Relaxed surfaces of Sc2Ni6O9 (P-31m)

Miller indices refer to the conventional cell with roughly a = 5.2 Å, c = 7.3 Å. A slab's termination, or an adsorbate's site, needn't be the most stable one. Unless it was free, the lattice is the bulk crystal's, which may come from another functional.

A (2-1-12) slab (30 Ni, 45 O and 10 Sc atoms), relaxed in r2SCAN+U:
85
Lattice="8.9216 0 0 0 9.0377 0 0 0 23.6043" pbc="T T F"
O 2.949 0 7.275
O 5.833 0 7.553
O 8.821 0 7.628
Sc 4.368 1.587 7.552
O 2.75 2.872 7.598
O 5.969 2.898 7.568
O 8.804 3.027 7.631
Ni 1.349 4.519 7.568
Ni 7.251 4.519 7.607
O 8.804 6.01 7.631
O 5.969 6.14 7.568
O 2.75 6.166 7.598
Sc 4.368 7.451 7.552
Ni 1.364 1.437 7.656
Ni 7.385 1.51 7.653
Ni 7.385 7.527 7.653
Ni 1.364 7.601 7.656
O 4.384 1.583 9.601
O 1.363 4.519 9.581
O 4.384 7.454 9.601
Ni 5.777 0 9.676
Ni 8.772 0 9.678
O 7.263 1.487 9.716
O 1.257 1.593 9.715
Sc 2.821 3.014 9.674
Ni 5.817 3.043 9.657
Ni 8.744 3.051 9.701
O 7.274 4.519 9.699
Sc 2.821 6.023 9.674
Ni 5.817 5.995 9.657
Ni 8.744 5.987 9.701
O 1.257 7.444 9.715
O 7.263 7.55 9.716
O 4.284 4.519 9.799
O 8.743 0 11.708
O 5.753 0 11.802
Sc 1.292 1.509 11.802
Ni 4.293 1.469 11.783
Ni 7.213 1.469 11.821
O 2.866 2.908 11.781
O 8.64 2.908 11.824
O 5.753 3 11.802
Ni 4.263 4.519 11.833
Ni 7.243 4.519 11.771
O 5.753 6.037 11.802
O 2.866 6.13 11.781
O 8.64 6.13 11.824
Sc 1.292 7.528 11.802
Ni 4.293 7.568 11.783
Ni 7.213 7.568 11.821
O 2.763 0 11.896
O 7.223 4.519 13.805
Ni 2.735 0 13.926
Ni 5.729 0 13.928
O 4.244 1.487 13.888
O 1.328 1.593 13.89
Ni 5.689 3.043 13.948
Sc 8.685 3.014 13.931
Ni 2.762 3.051 13.904
O 4.232 4.519 13.906
Ni 2.762 5.987 13.904
Ni 5.689 5.995 13.948
Sc 8.685 6.023 13.931
O 1.328 7.444 13.89
O 4.244 7.55 13.888
O 7.122 1.583 14.003
O 1.221 4.519 14.024
O 7.122 7.454 14.003
Ni 1.22 1.437 15.948
Ni 1.22 7.601 15.948
O 2.685 0 15.976
Ni 4.121 1.51 15.951
O 5.537 2.898 16.036
O 8.756 2.872 16.006
O 2.702 3.027 15.973
Ni 1.235 4.519 16.037
Ni 4.255 4.519 15.997
O 2.702 6.01 15.973
O 5.537 6.14 16.036
O 8.756 6.166 16.006
Ni 4.121 7.527 15.951
O 5.673 0 16.051
Sc 7.139 1.587 16.052
Sc 7.139 7.451 16.052
O 8.557 0 16.329
